Relaxed point defects in Ge2NaLi3CdTeSe6 (Cc)

Each is one defect in a periodic cell, named by the atoms that it adds and removes. Nearby atoms may have rearranged, and its site needn't be the most stable one. Unless it was free, the lattice is the bulk crystal's, which may come from another functional.

Se in place of one Li atom (Cd4Ge8Li11Na4Se25Te4, charge +1), loosely relaxed in r2SCAN+rVV10:
56
Lattice="-9.382 3.5057 0.1663 1.1663 0 -11.0111 0 -14.0228 0" pbc="T T T"
Ge -8.206 -1.357 -10.747
Se -4.781 -11.458 -10.535
Se -4.379 -4.318 -10.419
Se -0.708 -12.904 -10.294
Ge -4.31 -9.186 -10.228
Se -0.796 -5.775 -10.084
Ge -4.196 -1.966 -10.133
Cd -0.14 -1.413 -9.653
Cd -0.479 -8.33 -9.43
Te -6.411 -7.961 -9.209
Te -6.368 -1.156 -8.91
Se -2.548 -1.565 -8.51
Se -2.797 -8.978 -8.421
Li -5.656 -5.308 -8.362
Li -5.779 1.596 -8.401
Na -2.143 -11.743 -8.107
Na -2.273 -4.346 -8.12
Se -7.941 -4.695 -7.418
Se -7.93 2.418 -7.38
Li -7.128 -9.322 -6.671
Se -4.182 1.084 -6.573
Se -4.049 -5.929 -6.496
Se 0.123 -4.461 -6.495
Li -7.231 -2.46 -6.502
Se 0.137 -11.575 -6.282
Li -3.54 -8.434 -6.122
Li -3.41 -1.251 -6.144
Ge -8.742 -5.851 -5.533
Ge -8.763 1.218 -5.526
Cd -1.535 -5.803 -5.008
Se -5.373 -9.579 -4.858
Se -5.263 -2.47 -4.949
Se -1.312 -8.4 -4.806
Se -1.285 -1.3 -4.786
Ge -4.875 -11.876 -4.657
Ge -4.833 -4.747 -4.612
Cd -0.915 -12.742 -4.175
Te -7.006 -5.76 -3.588
Te -7.01 0.974 -3.611
Se -3.227 -12.231 -3
Se -3.081 -4.993 -3.029
Na -3.047 -9.416 -2.787
Li -6.451 -8.432 -2.836
Li -6.496 -1.874 -2.816
Na -2.816 -2.171 -2.517
Se -8.605 -9.34 -1.91
Se -8.626 -2.841 -1.51
Li -7.822 2.342 -1.205
Se -4.755 -8.012 -1.067
Se -4.976 -0.897 -1.114
Li -3.823 -5.738 -0.757
Se -0.442 -2.716 -0.772
Se -0.975 -9.591 -0.697
Li -4.013 1.379 -0.642
Ge -0.078 -11.746 -0.188
Se -8.063 -4.709 -0.165

Se in place of one Li atom (Cd4Ge8Li11Na4Se25Te4, charge +3), loosely relaxed in r2SCAN+rVV10:
56
Lattice="-9.382 3.5057 0.1663 1.1663 0 -11.0111 0 -14.0228 0" pbc="T T T"
Se -4.882 -11.627 -10.453
Se -4.628 -4.438 -10.454
Se -0.768 -12.828 -10.311
Se -0.799 -5.722 -10.274
Ge -4.261 -2.124 -10.176
Ge -4.519 -9.383 -10.13
Cd -0.33 -8.225 -9.656
Cd -0.373 -1.379 -9.528
Te -6.443 -8.004 -9.077
Te -6.459 -1.182 -9.09
Se -2.717 -8.905 -8.702
Li -5.775 -5.28 -8.413
Se -2.731 -1.715 -8.418
Li -5.899 1.441 -8.274
Na -2.187 -11.685 -8.113
Na -2.27 -4.51 -8.125
Se -8.008 -4.696 -7.426
Se -8.023 2.416 -7.347
Li -7.145 -9.375 -6.678
Se -4.199 -6.035 -6.675
Li -7.254 -2.413 -6.601
Se -4.165 1.12 -6.498
Li -3.19 -8.26 -6.288
Se 0.069 -4.486 -6.322
Se 0.122 -11.649 -6.232
Li -3.538 -1.309 -6.049
Ge 0.543 -9.406 -5.771
Ge 0.563 -2.28 -5.656
Se -5.131 -9.475 -5.074
Se -1.193 -8.27 -4.771
Se -5.405 -2.713 -4.841
Ge -4.663 -4.925 -4.744
Se -1.361 -1.364 -4.675
Ge -4.841 -11.831 -4.587
Cd -1.118 -12.813 -4.224
Cd -0.742 -5.661 -4.158
Te -6.96 -5.832 -3.574
Te -7.013 1.172 -3.567
Se -3.144 -5.416 -3.043
Se -3.232 -12.026 -2.892
Se -6.519 -8.52 -2.931
Li -6.41 -1.527 -2.768
Na -2.757 -9.255 -2.646
Na -2.89 -2.555 -2.531
Se -8.749 -9.339 -1.776
Se -8.576 -2.372 -1.841
Se -4.977 -8.1 -1.101
Se -4.744 -1.006 -1.055
Li -7.935 2.301 -1.108
Se -0.561 -9.44 -0.765
Li -7.84 -4.567 -0.849
Li -3.986 -5.494 -0.716
Se -0.634 -2.505 -0.71
Li -4.072 1.341 -0.619
Ge -0.041 -4.704 -0.142
Ge -0.122 -11.61 -0.02

Se in place of one Li atom (Cd4Ge8Li11Na4Se25Te4, charge -1), relaxed in r2SCAN+rVV10:
56
Lattice="-9.382 3.5057 0.1663 1.1663 0 -11.0111 0 -14.0228 0" pbc="T T T"
Se -4.617 -11.487 -10.503
Se -4.698 -4.548 -10.468
Se -0.732 -5.665 -10.277
Se -0.718 -12.776 -10.181
Ge -4.189 -9.176 -10.241
Ge -4.26 -2.25 -10.225
Cd -0.45 -8.274 -9.608
Cd -0.213 -1.292 -9.554
Te -6.387 -8.15 -9.15
Te -6.371 -1.132 -9.13
Se -2.595 -1.915 -8.574
Se -2.751 -8.716 -8.427
Li -5.761 1.566 -8.441
Li -5.735 -5.539 -8.334
Na -2.231 -4.689 -8.106
Na -2.11 -11.439 -7.951
Se -7.93 -4.658 -7.5
Se -7.891 2.331 -7.333
Li -7.204 -2.387 -6.659
Se -4.15 1.13 -6.569
Li -6.993 -9.334 -6.528
Se -4.119 -5.983 -6.489
Se 0.026 -4.618 -6.285
Li -3.248 -1.194 -6.268
Se 0.244 -11.507 -6.219
Ge -8.771 -5.713 -5.552
Ge -8.702 1.064 -5.493
Se -5.052 -8.384 -5.173
Se -1.436 -8.306 -5.134
Se -5.142 -2.371 -5.133
Se -1.168 -1.271 -4.808
Ge -4.751 -4.643 -4.739
Ge -4.885 1.773 -4.488
Se -6.176 -10.296 -4.206
Cd -1.016 -5.886 -4.155
Cd -0.727 -12.751 -4.11
Te -7.049 -5.367 -3.589
Te -7.015 0.539 -3.519
Se -3.101 -12.273 -2.955
Na -3.015 -9.37 -2.989
Se -3.18 -4.907 -2.984
Li -6.379 -7.984 -2.913
Li -6.394 -2.141 -2.928
Na -2.658 -2.153 -2.561
Se -8.458 -9.242 -1.846
Se -8.692 -2.471 -1.846
Li -7.61 2.397 -1.28
Se -4.891 -1.12 -1.161
Se -4.667 -8.04 -1.121
Li -7.971 -4.676 -0.854
Se -0.706 -9.517 -0.77
Li -3.974 -5.687 -0.716
Se -0.398 -2.408 -0.727
Li -3.957 1.206 -0.629
Ge 0.003 -4.671 -0.177
Ge -0.036 -11.689 -0.136

Se in place of one Li atom (Cd4Ge8Li11Na4Se25Te4, charge -3), loosely relaxed in r2SCAN+rVV10:
56
Lattice="-9.382 3.5057 0.1663 1.1663 0 -11.0111 0 -14.0228 0" pbc="T T T"
Se -4.552 -11.376 -10.534
Se -4.761 -4.546 -10.534
Se -0.672 -5.717 -10.267
Ge -4.22 -2.29 -10.189
Se -0.648 -12.584 -10
Ge -4.311 -9.032 -10.037
Cd -0.169 -8.312 -9.622
Cd -0.282 -1.102 -9.594
Te -6.312 -1.133 -9.069
Se -2.528 -8.591 -8.505
Te -6.241 -8.377 -8.491
Se -2.565 -2.045 -8.519
Li -5.786 1.638 -8.528
Na -2.446 -11.38 -8.262
Li -5.708 -5.659 -8.3
Na -1.993 -4.747 -8.018
Se -7.847 -4.582 -7.374
Se -7.934 2.332 -7.303
Se 0.038 -11.349 -6.71
Se -4.171 1.106 -6.665
Li -7.096 -2.35 -6.602
Se -4.014 -5.746 -6.438
Li -3.666 -8.251 -6.298
Li -3.519 -1.321 -6.307
Li -7.317 -9.484 -6.129
Se 0.162 -4.685 -6.135
Ge -8.744 -5.791 -5.533
Ge -8.753 1.075 -5.488
Se -1.372 -1.441 -4.952
Se -5.296 -2.392 -4.869
Cd -0.993 -12.81 -4.777
Se -1.345 -8.35 -4.838
Ge -4.792 -11.804 -4.706
Se -5.184 -9.518 -4.736
Ge -4.844 -4.685 -4.564
Cd -1.014 -5.856 -4.005
Te -6.889 -6.098 -3.654
Te -6.912 1.04 -3.612
Se -8.117 -9.384 -3.172
Se -3.098 -12.289 -3.147
Se -3.181 -4.869 -2.853
Li -6.359 -1.54 -2.794
Na -3.188 -9.347 -2.514
Na -2.546 -2.056 -2.448
Se -8.53 -2.358 -1.88
Se -0.411 -13.45 -1.707
Li -7.598 2.735 -1.328
Li -7.968 -4.772 -1.184
Se -5.262 -7.914 -1.036
Se -4.744 -1.008 -1.004
Se -0.834 -9.333 -0.897
Li -3.996 -5.816 -0.638
Se -0.271 -2.412 -0.645
Li -3.755 1.349 -0.594
Ge -9.152 -8.066 0.012
Ge -9.321 -1.187 0.03

Se in place of one Li atom (Cd4Ge8Li11Na4Se25Te4, charge +2, atomic moments summing to 0.6 μB), loosely relaxed in r2SCAN+rVV10:
56
Lattice="-9.382 3.5057 0.1663 1.1663 0 -11.0111 0 -14.0228 0" pbc="T T T"
Se -4.841 -11.652 -10.454
Se -4.689 -4.466 -10.474
Se -0.823 -5.71 -10.288
Se -0.809 -12.761 -10.221
Ge -4.279 -2.163 -10.199
Ge -4.441 -9.406 -10.131
Cd -0.359 -8.21 -9.607
Cd -0.362 -1.316 -9.579
Te -6.415 -8.062 -9.085
Te -6.464 -1.177 -9.106
Se -2.709 -8.942 -8.614
Se -2.706 -1.791 -8.473
Li -5.843 -5.326 -8.438
Li -5.901 1.46 -8.309
Na -2.255 -4.565 -8.084
Na -2.193 -11.689 -8.007
Se -8.016 -4.619 -7.411
Se -8.013 2.433 -7.365
Se -4.277 -5.954 -6.653
Li -7.173 -9.341 -6.634
Li -7.213 -2.358 -6.576
Se -4.2 1.024 -6.539
Li -3.264 -8.16 -6.28
Se 0.078 -4.476 -6.29
Se 0.118 -11.567 -6.216
Li -3.418 -1.336 -6.107
Ge 0.555 -9.313 -5.725
Ge 0.585 -2.264 -5.664
Se -5.098 -9.529 -5.071
Se -5.301 -2.554 -4.904
Se -1.269 -8.226 -4.797
Ge -4.806 -4.833 -4.726
Se -1.311 -1.3 -4.692
Ge -4.806 -11.885 -4.631
Cd -0.981 -12.757 -4.144
Cd -0.843 -5.644 -4.145
Te -7.034 -5.783 -3.594
Te -6.999 1.186 -3.571
Se -3.232 -5.329 -3.048
Se -3.21 -12.073 -2.92
Se -6.369 -8.962 -2.855
Li -6.44 -1.531 -2.84
Na -2.704 -9.299 -2.628
Na -2.885 -2.498 -2.59
Se -8.613 -2.365 -1.865
Se -8.754 -9.385 -1.709
Se -4.921 -8.162 -1.098
Se -4.782 -1.042 -1.084
Li -7.912 2.305 -1.083
Li -7.84 -4.591 -0.97
Se -0.559 -9.436 -0.707
Li -4.024 -5.508 -0.725
Se -0.622 -2.498 -0.736
Li -4.053 1.292 -0.637
Ge -0.057 -4.705 -0.157
Ge -0.128 -11.627 -0.007

Se in place of one Li atom (Cd4Ge8Li11Na4Se25Te4, charge -2, atomic moments summing to 0.6 μB), loosely relaxed in r2SCAN+rVV10:
56
Lattice="-9.382 3.5057 0.1663 1.1663 0 -11.0111 0 -14.0228 0" pbc="T T T"
Se -4.762 -4.609 -10.6
Ge 0.682 -11.521 -10.498
Se -4.625 -11.349 -10.532
Se -0.65 -5.662 -10.36
Ge -4.239 -9.024 -10.225
Ge -4.208 -2.37 -10.215
Se -1.194 -12.928 -9.721
Cd -0.178 -8.182 -9.601
Cd -0.367 -1.396 -9.548
Te -6.293 -1.17 -9.125
Te -6.323 -8.151 -8.945
Se -2.575 -8.516 -8.557
Se -2.612 -2.309 -8.472
Li -5.78 1.557 -8.537
Li -5.728 -5.483 -8.375
Na -2.559 -11.254 -7.996
Na -2.009 -5.021 -8.025
Se -7.855 -4.502 -7.373
Se -7.913 2.33 -7.391
Se 0.072 -11.351 -6.676
Se -4.211 0.963 -6.67
Li -7.072 -2.272 -6.585
Li -7.169 -9.384 -6.546
Se -4.129 -5.869 -6.495
Li -3.381 -1.372 -6.272
Li -3.419 -8.252 -6.189
Se 0.176 -4.579 -6.185
Ge -8.684 -5.777 -5.549
Ge -8.71 1.171 -5.501
Se -5.172 -9.579 -4.977
Se -5.231 -2.415 -4.908
Se -1.264 -1.291 -4.881
Ge -4.773 -11.859 -4.758
Se -1.251 -8.327 -4.792
Cd -0.837 -12.683 -4.586
Ge -4.815 -4.713 -4.616
Cd -0.916 -5.79 -4.071
Te -6.857 -6.079 -3.66
Te -6.919 1.13 -3.579
Se -3.107 -12.3 -3.135
Se -3.129 -4.924 -2.943
Li -6.339 -1.521 -2.846
Na -3.047 -9.431 -2.667
Se -8.212 -8.979 -2.741
Na -2.565 -2.155 -2.505
Se -8.49 -2.414 -1.913
Li -7.661 2.796 -1.276
Se -0.371 -13.176 -1.244
Se -4.991 -7.974 -1.204
Li -7.91 -4.839 -1.212
Se -4.715 -1.093 -1.024
Se -0.765 -9.434 -0.78
Li -3.961 -5.78 -0.721
Se -0.266 -2.423 -0.664
Li -3.941 1.299 -0.633
Ge -9.26 -1.198 -0.04

Se in place of one Cd atom (Cd3Ge8Li12Na4Se25Te4, charge +2), loosely relaxed in r2SCAN+rVV10:
56
Lattice="-9.382 3.5057 0.1663 1.1663 0 -11.0111 0 -14.0228 0" pbc="T T T"
Se -4.729 -11.477 -10.488
Se -4.605 -4.48 -10.462
Ge -4.348 -9.187 -10.326
Se -0.745 -12.747 -10.212
Se -0.673 -5.955 -10.204
Ge -4.183 -2.183 -10.184
Se -0.343 -8.274 -9.509
Cd -0.302 -1.279 -9.498
Te -6.404 -8.093 -9.093
Te -6.335 -1.109 -9.069
Se -2.662 -8.784 -8.576
Li -5.825 -5.396 -8.479
Se -2.639 -1.841 -8.438
Li -5.81 1.629 -8.348
Na -2.286 -11.678 -8.046
Na -2.337 -4.631 -8.021
Se -7.956 -4.609 -7.301
Se -7.964 2.416 -7.333
Li -7.212 -9.337 -6.561
Se -4.345 -5.988 -6.58
Li -7.219 -2.243 -6.565
Se -4.243 0.972 -6.544
Se 0.034 -11.528 -6.266
Se 0.039 -4.479 -6.294
Li -3.392 -8.236 -6.07
Li -3.452 -1.356 -6.102
Ge 0.561 -9.351 -5.589
Ge 0.584 -2.274 -5.64
Se -5.239 -9.554 -5.016
Se -5.336 -2.56 -4.923
Ge -4.853 -11.847 -4.674
Se -1.282 -8.227 -4.739
Ge -4.887 -4.84 -4.653
Se -1.323 -1.278 -4.742
Cd -0.97 -12.744 -4.136
Cd -0.896 -5.64 -4.147
Te -7.016 1.153 -3.555
Te -6.992 -5.983 -3.548
Se -3.241 -12.144 -2.972
Li -6.447 -8.699 -2.96
Se -3.221 -5.192 -3.007
Li -6.417 -1.536 -2.855
Na -2.902 -9.356 -2.684
Na -2.906 -2.384 -2.633
Se -8.651 -9.338 -1.852
Se -8.58 -2.445 -1.881
Se -4.853 -8.004 -1.16
Li -7.688 -4.673 -1.094
Se -4.788 -0.998 -1.058
Li -7.97 2.326 -1.049
Se -0.575 -9.432 -0.714
Li -4.019 -5.731 -0.696
Se -0.732 -2.689 -0.629
Li -3.993 1.329 -0.646
Ge -0.041 -11.719 -0.109
Ge -9.22 -1.289 0.031

Se in place of one Cd atom (Cd3Ge8Li12Na4Se25Te4, charge +1, atomic moments summing to 0.6 μB), loosely relaxed in r2SCAN+rVV10:
56
Lattice="-9.382 3.5057 0.1663 1.1663 0 -11.0111 0 -14.0228 0" pbc="T T T"
Se -4.717 -11.452 -10.396
Se -0.721 -5.907 -10.379
Se -4.653 -4.502 -10.391
Se -0.746 -12.654 -10.237
Ge -4.331 -9.151 -10.184
Ge -4.2 -2.208 -10.141
Se -0.552 -8.302 -10.005
Cd -0.332 -1.189 -9.523
Te -6.444 -8.047 -9.087
Te -6.367 -1.14 -9.051
Se -2.658 -8.681 -8.51
Se -2.608 -1.931 -8.425
Li -5.924 -5.344 -8.348
Li -5.823 1.585 -8.331
Na -2.303 -4.763 -8.073
Na -2.225 -11.545 -8.017
Se -8.119 -4.632 -7.332
Se -7.973 2.419 -7.338
Se -4.333 -6.018 -6.558
Li -7.26 -2.385 -6.561
Se -4.186 1.023 -6.561
Li -7.209 -9.325 -6.547
Se 0.043 -4.505 -6.291
Se 0.055 -11.527 -6.19
Li -3.451 -1.334 -6.127
Li -3.384 -8.264 -6.038
Ge 0.574 -2.293 -5.656
Ge 0.578 -9.307 -5.584
Se -5.244 -9.555 -4.956
Se -5.324 -2.551 -4.945
Se -1.324 -1.283 -4.756
Ge -4.848 -11.855 -4.672
Se -1.3 -8.267 -4.656
Ge -4.873 -4.835 -4.653
Cd -0.942 -12.75 -4.094
Cd -0.911 -5.689 -4.148
Te -7.007 1.127 -3.581
Te -6.971 -5.937 -3.525
Se -3.262 -12.228 -2.957
Se -3.216 -5.149 -2.991
Li -6.445 -8.656 -2.899
Li -6.36 -1.526 -2.863
Na -2.928 -9.436 -2.636
Na -2.859 -2.358 -2.61
Se -8.534 -2.379 -1.904
Se -8.61 -9.449 -1.842
Se -4.845 -8.053 -1.09
Li -7.65 -4.611 -1.103
Se -0.432 -9.497 -0.981
Se -4.772 -1.023 -1.012
Li -7.862 2.287 -1.011
Li -4.112 -5.71 -0.737
Se -0.65 -2.604 -0.631
Li -4.04 1.345 -0.608
Ge 0.005 -11.709 -0.169
Ge -9.241 -1.259 0.012

Se in place of one Ge atom (Cd4Ge7Li12Na4Se25Te4, charge +2), loosely relaxed in r2SCAN+rVV10:
56
Lattice="-9.382 3.5057 0.1663 1.1663 0 -11.0111 0 -14.0228 0" pbc="T T T"
Se -4.447 -11.35 -10.536
Se -0.687 -12.856 -10.331
Ge -4.176 -9.023 -10.329
Se -0.684 -5.822 -10.325
Se -4.909 -4.266 -10.198
Ge -4.227 -2.031 -9.862
Cd -0.174 -8.448 -9.628
Cd -0.179 -1.321 -9.6
Te -6.388 -8.174 -9.156
Se -2.611 -8.527 -8.602
Se -2.4 -2.02 -8.409
Te -5.954 -0.531 -8.381
Li -5.728 2.347 -8.416
Na -2.219 -11.448 -8.346
Li -5.849 -5.507 -8.177
Na -2.356 -4.838 -8.135
Se -8.009 -4.57 -7.322
Se -8.013 2.414 -7.285
Se -4.267 0.764 -6.838
Li -7.299 -9.291 -6.568
Li -7.223 -2.307 -6.462
Se -4.225 -6.027 -6.377
Se -0.022 -11.453 -6.338
Se -0.037 -4.572 -6.329
Li -3.382 -8.4 -6.172
Li -3.359 -1.588 -6.124
Ge 0.487 -2.38 -5.675
Ge 0.537 -9.262 -5.625
Se -5.263 -9.763 -5.107
Se -5.333 -2.519 -4.826
Ge -5.004 1.96 -4.788
Se -1.375 -8.32 -4.674
Se -1.317 -1.311 -4.691
Ge -4.9 -4.804 -4.538
Cd -1.223 -5.7 -4.281
Cd -0.793 -12.766 -4.213
Te -7.054 0.912 -3.642
Te -7.065 -5.914 -3.53
Se -3.276 -12.485 -3.24
Li -6.409 -8.641 -2.972
Se -3.269 -4.953 -2.847
Li -6.513 -1.78 -2.722
Na -2.952 -9.625 -2.627
Na -3.063 -2.106 -2.518
Se -8.837 -2.482 -1.963
Se -8.563 -9.54 -1.915
Se -4.775 -7.874 -1.227
Li -7.595 2.235 -1.085
Li -7.842 -4.67 -1
Se -5.116 -0.912 -0.853
Se -0.565 -9.616 -0.824
Se -0.476 -2.561 -0.798
Li -3.91 1.271 -0.771
Li -4.186 -5.512 -0.558
Ge -9.345 -8.309 -0.059
Se -9.297 -1.281 0.03

Se in place of one Ge atom (Cd4Ge7Li12Na4Se25Te4, charge +1, atomic moments summing to 0.6 μB), relaxed in r2SCAN+rVV10:
56
Lattice="-9.382 3.5057 0.1663 1.1663 0 -11.0111 0 -14.0228 0" pbc="T T T"
Se -4.544 -11.408 -10.505
Ge -4.222 -9.094 -10.258
Se -0.71 -5.83 -10.341
Se -4.819 -4.399 -10.331
Se -0.718 -12.8 -10.25
Ge -4.282 -2.124 -10.003
Cd -0.235 -8.446 -9.602
Cd -0.276 -1.297 -9.557
Te -6.401 -8.158 -9.113
Te -6.15 -0.845 -8.669
Se -2.638 -8.657 -8.537
Se -2.531 -1.984 -8.433
Li -5.775 1.924 -8.433
Li -5.833 -5.486 -8.273
Na -2.274 -11.527 -8.174
Na -2.288 -4.782 -8.115
Se -7.998 -4.605 -7.346
Se -7.993 2.403 -7.322
Se -4.254 0.983 -6.664
Li -7.234 -9.34 -6.56
Se -4.222 -5.994 -6.456
Li -7.209 -2.338 -6.526
Se 0.035 -11.502 -6.29
Se 0.025 -4.544 -6.308
Li -3.471 -8.377 -6.157
Li -3.402 -1.36 -6.163
Ge 0.556 -2.343 -5.66
Ge 0.554 -9.293 -5.645
Se -5.298 -9.618 -4.949
Se -5.293 -2.494 -4.9
Se -1.38 -8.333 -4.755
Ge -4.887 -11.917 -4.708
Se -1.308 -1.295 -4.74
Ge -4.875 -4.776 -4.61
Cd -1.124 -5.734 -4.275
Cd -0.858 -12.755 -4.157
Te -7.037 -5.867 -3.557
Te -7.002 1.011 -3.61
Se -3.232 -12.308 -3.065
Li -6.446 -8.591 -2.884
Se -3.247 -5.013 -2.92
Li -6.482 -1.687 -2.821
Na -2.914 -9.491 -2.593
Na -2.961 -2.191 -2.568
Se -8.755 -2.506 -2.022
Se -8.595 -9.505 -1.863
Se -4.799 -7.921 -1.139
Li -7.66 2.266 -1.091
Li -7.831 -4.688 -1.035
Se -4.984 -0.994 -0.957
Se -0.554 -9.586 -0.788
Se -0.52 -2.505 -0.764
Li -3.946 1.266 -0.687
Li -4.128 -5.56 -0.631
Ge 0.01 -11.792 -0.167
Se -9.324 -1.27 -0.007

Te in place of one Na atom (Cd4Ge8Li12Na3Se24Te5, charge +1), relaxed in r2SCAN+rVV10:
56
Lattice="-9.382 3.5057 0.1663 1.1663 0 -11.0111 0 -14.0228 0" pbc="T T T"
Se -4.695 -11.503 -10.509
Se -4.742 -4.549 -10.532
Ge -4.319 -2.274 -10.327
Se -0.736 -12.805 -10.25
Ge -4.253 -9.217 -10.227
Se -0.682 -5.533 -10.079
Cd -0.242 -1.347 -9.726
Cd -0.397 -8.134 -9.622
Te -6.349 -1.1 -9.163
Te -6.403 -8.177 -9.095
Se -2.659 -1.832 -8.632
Se -2.672 -8.881 -8.504
Li -5.867 -5.496 -8.483
Li -5.788 1.591 -8.421
Na -2.228 -11.648 -8.107
Se -8.001 -4.676 -7.403
Se -8.008 2.296 -7.415
Te -2.399 -4.292 -7.198
Li -7.165 -2.423 -6.788
Li -7.254 -9.428 -6.63
Se -4.206 1.004 -6.609
Se -4.326 -5.987 -6.464
Se 0.049 -11.543 -6.262
Li -3.441 -8.451 -6.199
Li -3.432 -1.389 -6.196
Se 0.115 -4.577 -6.089
Ge 0.569 -9.324 -5.683
Ge 0.586 -2.238 -5.623
Se -5.324 -9.561 -4.973
Se -5.368 -2.5 -5.003
Se -1.361 -8.33 -4.795
Se -1.327 -1.205 -4.826
Ge -4.838 -11.852 -4.729
Ge -4.968 -4.748 -4.533
Cd -0.906 -12.67 -4.089
Cd -1.001 -5.85 -3.944
Te -6.983 1.111 -3.599
Te -7.061 -5.932 -3.546
Se -3.262 -12.22 -3.005
Li -6.386 -8.613 -2.857
Se -3.276 -5.037 -2.919
Li -6.475 -1.585 -2.924
Na -2.846 -9.446 -2.564
Na -2.761 -2.262 -2.606
Se -8.602 -9.329 -1.857
Se -8.586 -2.443 -1.861
Se -4.832 -1.052 -1.152
Se -4.773 -8.015 -1.078
Li -7.875 -4.719 -1.071
Li -7.77 2.409 -1.133
Se -0.447 -2.499 -0.852
Se -0.605 -9.483 -0.692
Li -4.009 1.279 -0.647
Li -3.917 -5.716 -0.515
Ge 0.01 -4.715 -0.178
Ge -0.038 -11.698 -0.122

Te in place of one Na atom (Cd4Ge8Li12Na3Se24Te5, charge +3), loosely relaxed in r2SCAN+rVV10:
56
Lattice="-9.382 3.5057 0.1663 1.1663 0 -11.0111 0 -14.0228 0" pbc="T T T"
Se -4.499 -11.305 -10.406
Se -0.636 -5.734 -10.372
Ge -4.317 -8.974 -10.259
Se -0.821 -12.776 -10.161
Se -4.517 -4.696 -10.23
Ge -4.268 -2.332 -10.07
Cd -0.203 -1.259 -9.661
Cd -0.287 -8.37 -9.611
Te -6.52 -8.192 -9.08
Te -6.329 -1.14 -9.005
Se -2.734 -8.287 -8.554
Li -5.748 1.651 -8.468
Se -2.506 -2.32 -8.369
Li -6.01 -5.576 -8.28
Te -2.368 -4.998 -8.177
Na -2.286 -11.293 -8.127
Se -7.958 2.291 -7.421
Se -8.077 -4.574 -7.345
Se -4.097 1.031 -6.74
Li -7.341 -2.326 -6.629
Li -7.288 -9.444 -6.515
Se -4.307 -5.893 -6.419
Se 0.022 -11.467 -6.283
Se -0.181 -4.587 -6.305
Li -3.427 -8.362 -6.084
Li -3.517 -1.312 -6.108
Ge 0.478 -2.294 -5.744
Ge 0.561 -9.277 -5.622
Se -5.274 -9.673 -4.963
Se -5.482 -2.345 -4.935
Se -1.347 -1.194 -4.88
Ge -4.868 -11.989 -4.812
Se -1.351 -8.337 -4.645
Ge -4.883 -4.541 -4.552
Cd -0.95 -12.653 -4.16
Cd -1.046 -5.81 -3.984
Te -7.066 1 -3.734
Te -6.914 -5.929 -3.637
Se -3.346 -12.476 -3.053
Se -3.167 -4.664 -2.954
Li -6.51 -8.713 -2.935
Li -6.405 -1.577 -2.718
Na -3.016 -9.636 -2.582
Na -2.583 -1.913 -2.47
Se -8.706 -9.453 -1.862
Se -8.582 -2.491 -1.821
Se -4.89 -7.939 -1.212
Li -7.84 -4.867 -1.1
Li -7.575 2.402 -1.1
Se -4.76 -1.131 -0.874
Se -0.647 -9.581 -0.762
Li -3.911 -5.707 -0.837
Se -0.3 -2.445 -0.739
Li -4.006 1.312 -0.635
Ge -0.101 -11.792 -0.141
Ge -9.208 -1.152 0.002

Te in place of one Na atom (Cd4Ge8Li12Na3Se24Te5, charge -1), relaxed in r2SCAN+rVV10:
56
Lattice="-9.382 3.5057 0.1663 1.1663 0 -11.0111 0 -14.0228 0" pbc="T T T"
Se -4.782 -11.567 -10.499
Se -4.768 -4.394 -10.494
Ge -4.279 -2.102 -10.363
Se -0.715 -12.759 -10.339
Ge -4.27 -9.303 -10.167
Se -0.755 -5.483 -10.061
Cd -0.324 -1.341 -9.617
Cd -0.497 -8.072 -9.511
Te -6.425 -1.05 -9.282
Te -6.386 -8.104 -9.118
Se -2.778 -1.385 -8.681
Se -2.651 -9.182 -8.451
Li -5.965 -5.335 -8.487
Li -5.758 1.543 -8.319
Na -2.264 -12.025 -8.062
Se -7.914 2.512 -7.47
Se -8.095 -4.551 -7.302
Te -2.146 -5.064 -6.81
Li -6.889 -2.354 -6.802
Li -7.126 -9.291 -6.63
Se -4.63 -6.099 -6.482
Li -3.03 -2.419 -6.433
Se -4.279 0.88 -6.419
Se 0.109 -11.572 -6.283
Li -3.379 -8.32 -6.22
Se 0.606 -4.441 -6.167
Ge 0.532 -9.346 -5.639
Ge -8.61 1.342 -5.534
Se -5.234 -9.472 -4.97
Se -5.129 -2.553 -5.01
Se -1.278 -1.279 -4.988
Ge -4.802 -11.768 -4.659
Se -1.401 -8.503 -4.679
Ge -5.007 -4.836 -4.511
Cd -1.179 -5.837 -4.264
Cd -0.947 -12.765 -4.155
Te -7.143 -5.872 -3.465
Te -6.973 1.356 -3.485
Li -6.608 -1.442 -3.141
Se -3.183 -12.079 -2.956
Li -6.347 -8.549 -2.864
Se -3.391 -5.237 -2.849
Na -2.844 -2.395 -2.79
Na -2.772 -9.362 -2.393
Se -8.767 -2.325 -2.029
Se -8.592 -9.246 -1.901
Se -4.884 -1.06 -1.33
Li -7.877 -4.481 -1.085
Se -4.783 -8.045 -0.98
Li -7.934 2.484 -1.046
Se -0.629 -2.435 -0.838
Li -4.046 1.212 -0.687
Se -0.531 -9.35 -0.58
Li -4.034 -5.693 -0.422
Ge -0.103 -4.674 -0.268
Ge -0.028 -11.62 -0.153
